Relaxed point defects in TiPd3 (P63/mmc)

Each is one defect in a periodic cell, named by the atoms that it adds and removes. Nearby atoms may have rearranged, and its site needn't be the most stable one. Unless it was free, the lattice is the bulk crystal's, which may come from another functional.

One Pd vacancy (Pd35Ti12), relaxed in r2SCAN:
47
Lattice="8.259 4.7683 0 -8.259 4.7683 0 27.53 0 8.9934" pbc="T T T"
Pd -1.377 2.384 0
Ti -8.231 4.767 0
Ti -2.781 4.769 0
Pd -0.001 4.769 0.003
Ti 2.753 4.768 0
Pd -1.377 7.153 0
Pd 1.39 7.204 0.029
Pd 4.113 7.202 0.025
Pd 2.759 3.153 2.216
Ti 11.012 3.201 2.219
Pd 9.66 5.511 2.191
Pd 12.364 5.517 2.193
Pd 1.38 5.553 2.248
Pd 4.129 5.555 2.247
Pd 6.894 5.562 2.249
Ti 8.261 7.946 2.25
Pd 6.868 0.798 2.253
Ti 5.504 3.183 2.252
Pd 8.249 3.174 2.257
Pd 5.51 7.947 2.252
Pd 9.636 2.383 4.493
Pd 12.389 2.384 4.497
Pd 15.141 2.385 4.5
Ti 8.259 4.768 4.497
Pd 11.012 4.768 4.493
Ti 13.761 4.767 4.493
Pd 16.518 4.768 4.497
Ti 19.275 4.77 4.5
Pd 22.024 4.769 4.5
Pd 9.639 7.15 4.47
Pd 12.389 7.153 4.497
Pd 15.138 7.155 4.524
Ti 19.273 1.586 6.741
Pd 15.139 3.983 6.745
Pd 17.909 3.97 6.74
Pd 26.142 3.975 6.745
Ti 16.516 6.359 6.744
Pd 19.267 6.358 6.742
Pd 24.787 6.362 6.736
Pd 20.648 8.75 6.746
Pd 22.018 1.616 6.777
Pd 20.672 4.019 6.8
Pd 23.376 4.025 6.803
Ti 22.024 6.335 6.775
Pd 28.923 2.334 8.968
Pd 33.037 4.768 8.991
Pd 23.387 7.101 8.964
